Relaxed crystal structures

Er2C2Se (C2/c), relaxed in r2SCAN:
{"group": "C2/c", "cell": {"a": 13.44, "b": 3.958, "c": 6.762, "beta": 103.03}, "sites": [["Er", "8f", 0.1447, 0.1815, 0.1403], ["C", "8f", 0.2262, 0.3744, 0.5347], ["Se", "4e", 0, 0.7148, 0.25]]}

Tb6C3Se2 (C2/m), relaxed in r2SCAN:
{"group": "C2/m", "cell": {"a": 6.438, "b": 11.156, "c": 6.975, "beta": 108.07}, "sites": [["Tb", "4i", 0.2631, 0, 0.8028], ["Tb", "8j", 0.2322, 0.1687, 0.2018], ["C", "2a", 0, 0, 0], ["C", "4g", 0, 0.3303, 0], ["Se", "4h", 0, 0.1657, 0.5]]}

Ti6CSe2 (C2/m), relaxed in r2SCAN:
{"group": "C2/m", "cell": {"a": 10.201, "b": 3.299, "c": 7.927, "beta": 90.65}, "sites": [["Ti", "4i", 0.0455, 0, 0.7382], ["Ti", "4i", 0.3602, 0, 0.5547], ["Ti", "4i", 0.37, 0, 0.9549], ["C", "2a", 0, 0, 0], ["Se", "4i", 0.252, 0, 0.2495]]}

Sc6C3Se2 (C2/m), relaxed in r2SCAN:
{"group": "C2/m", "cell": {"a": 5.957, "b": 10.315, "c": 6.492, "beta": 107.88}, "sites": [["Sc", "4i", 0.2653, 0, 0.8104], ["Sc", "8j", 0.2291, 0.1691, 0.1946], ["C", "2a", 0, 0, 0], ["C", "4g", 0, 0.3321, 0], ["Se", "4h", 0, 0.1659, 0.5]]}

Er2PbC (P63/mmc), relaxed in r2SCAN:
{"group": "P6_3/mmc", "cell": {"a": 3.6, "c": 15.687}, "sites": [["Er", "4f", "1/3", "2/3", 0.5833], ["Pb", "2c", "1/3", "2/3", 0.25], ["C", "2a", 0, 0, 0]]}

Ti3CSe (Cmcm), relaxed in r2SCAN:
{"group": "Cmcm", "cell": {"a": 3.244, "b": 10.604, "c": 8.025}, "sites": [["Ti", "4c", 0, 0.9454, 0.25], ["Ti", "8f", 0, 0.3732, 0.5552], ["C", "4a", 0, 0, 0], ["Se", "4c", 0, 0.2582, 0.25]]}

Ti3GeC (Cmcm), relaxed in r2SCAN:
{"group": "Cmcm", "cell": {"a": 3.187, "b": 10.519, "c": 8.26}, "sites": [["Ti", "4c", 0, 0.9534, 0.25], ["Ti", "8f", 0, 0.3718, 0.5457], ["C", "4a", 0, 0, 0], ["Ge", "4c", 0, 0.2516, 0.25]]}
